Relaxed crystal structures

BiNi2O4 (Fd-3m), relaxed in r2SCAN:
{"group": "Fd-3m", "origin": 2, "cell": {"a": 8.743}, "sites": [["Bi", "8a", 0.125, 0.125, 0.125], ["Ni", "16d", 0.5, 0.5, 0.5], ["O", "32e", 0.2666, 0.2666, 0.2666]]}

Pu2ZnGa3 (P63/mmc), relaxed in r2SCAN:
{"group": "P6_3/mmc", "cell": {"a": 5.617, "c": 8.474}, "sites": [["Pu", "4f", "1/3", "2/3", 0.073], ["Zn", "2a", 0, 0, 0], ["Ga", "6h", 0.8287, 0.6574, 0.25]]}

Pu2ZnGa3 (P6/mmm), relaxed in r2SCAN:
{"group": "P6/mmm", "cell": {"a": 9.055, "c": 3.432}, "sites": [["Pu", "1a", 0, 0, 0], ["Pu", "3f", 0.5, 0, 0], ["Zn", "2d", "1/3", "2/3", 0.5], ["Ga", "6m", 0.1681, 0.3362, 0.5]]}
